Relaxed structures: BaMgAsH

In BaMgAsH, every Mg atom was replaced by Zn, Cd or Hg. Each began in the structure of BaMgAsH, and the atoms and the lattice relaxed within its symmetry.

BaMgAsH (P4/nmm), relaxed in LDA (SIESTA):
{"group": "P4/nmm", "origin": 2, "cell": {"a": 4.377, "c": 9.036}, "sites": [["As", "2c", 0.25, 0.25, 0.1716], ["Ba", "2c", 0.25, 0.25, 0.6547], ["H", "2b", 0.25, 0.75, 0.5], ["Mg", "2a", 0.25, 0.75, 0]]}

BaZnAsH (P4/nmm), relaxed in r2SCAN (VASP):
{"group": "P4/nmm", "origin": 2, "cell": {"a": 4.235, "c": 9.499}, "sites": [["As", "2c", 0.25, 0.25, 0.1559], ["Ba", "2c", 0.25, 0.25, 0.6654], ["H", "2b", 0.25, 0.75, 0.5], ["Zn", "2a", 0.25, 0.75, 0]]}

BaZnAsH (P4/nmm), relaxed in HSE06 (our DFT code):
{"group": "P4/nmm", "origin": 2, "cell": {"a": 4.249, "c": 9.487}, "sites": [["As", "2c", 0.25, 0.25, 0.1573], ["Ba", "2c", 0.25, 0.25, 0.6643], ["H", "2b", 0.25, 0.75, 0.5], ["Zn", "2a", 0.25, 0.75, 0]]}

BaCdAsH (P4/nmm), relaxed in r2SCAN (VASP):
{"group": "P4/nmm", "origin": 2, "cell": {"a": 4.451, "c": 9.423}, "sites": [["As", "2c", 0.25, 0.25, 0.1791], ["Ba", "2c", 0.25, 0.25, 0.6553], ["Cd", "2a", 0.25, 0.75, 0], ["H", "2b", 0.25, 0.75, 0.5]]}

BaCdAsH (P4/nmm), relaxed in HSE06 (our DFT code):
{"group": "P4/nmm", "origin": 2, "cell": {"a": 4.449, "c": 9.427}, "sites": [["As", "2c", 0.25, 0.25, 0.1786], ["Ba", "2c", 0.25, 0.25, 0.655], ["Cd", "2a", 0.25, 0.75, 0], ["H", "2b", 0.25, 0.75, 0.5]]}

BaHgAsH (P4/nmm), relaxed in r2SCAN (VASP):
{"group": "P4/nmm", "origin": 2, "cell": {"a": 4.525, "c": 9.032}, "sites": [["As", "2c", 0.25, 0.25, 0.189], ["Ba", "2c", 0.25, 0.25, 0.656], ["H", "2b", 0.25, 0.75, 0.5], ["Hg", "2a", 0.25, 0.75, 0]]}

BaHgAsH (P4/nmm), relaxed in HSE06 (our DFT code) (doubtful: it relaxed to a cell whose proportions differ from the given one's by over 8%):
{"group": "P4/nmm", "origin": 2, "cell": {"a": 4.496, "c": 9.138}, "sites": [["As", "2c", 0.25, 0.25, 0.1861], ["Ba", "2c", 0.25, 0.25, 0.6561], ["H", "2b", 0.25, 0.75, 0.5], ["Hg", "2a", 0.25, 0.75, 0]]}

BaHgAsH (P4/nmm), relaxed in LDA (SIESTA):
{"group": "P4/nmm", "origin": 2, "cell": {"a": 4.48, "c": 8.234}, "sites": [["As", "2c", 0.25, 0.25, 0.2004], ["Ba", "2c", 0.25, 0.25, 0.6544], ["H", "2b", 0.25, 0.75, 0.5], ["Hg", "2a", 0.25, 0.75, 0]]}

BaCdAsH (P4/nmm), held on the lattice of BaMgAsH, relaxed in PBEsol (our DFT code):
{"group": "P4/nmm", "origin": 2, "cell": {"a": 4.393, "c": 9.211}, "sites": [["As", "2c", 0.25, 0.25, 0.1837], ["Ba", "2c", 0.25, 0.25, 0.6565], ["Cd", "2a", 0.25, 0.75, 0], ["H", "2b", 0.25, 0.75, 0.5]]}

BaCdAsH (P4/nmm), held on the lattice of BaMgAsH, relaxed in r2SCAN (VASP):
{"group": "P4/nmm", "origin": 2, "cell": {"a": 4.411, "c": 9.516}, "sites": [["As", "2c", 0.25, 0.25, 0.1787], ["Ba", "2c", 0.25, 0.25, 0.6561], ["Cd", "2a", 0.25, 0.75, 0], ["H", "2b", 0.25, 0.75, 0.5]]}

BaCdAsH (P4/nmm), held on the lattice of BaMgAsH, relaxed in HSE06 (our DFT code):
{"group": "P4/nmm", "origin": 2, "cell": {"a": 4.409, "c": 9.513}, "sites": [["As", "2c", 0.25, 0.25, 0.1783], ["Ba", "2c", 0.25, 0.25, 0.6557], ["Cd", "2a", 0.25, 0.75, 0], ["H", "2b", 0.25, 0.75, 0.5]]}
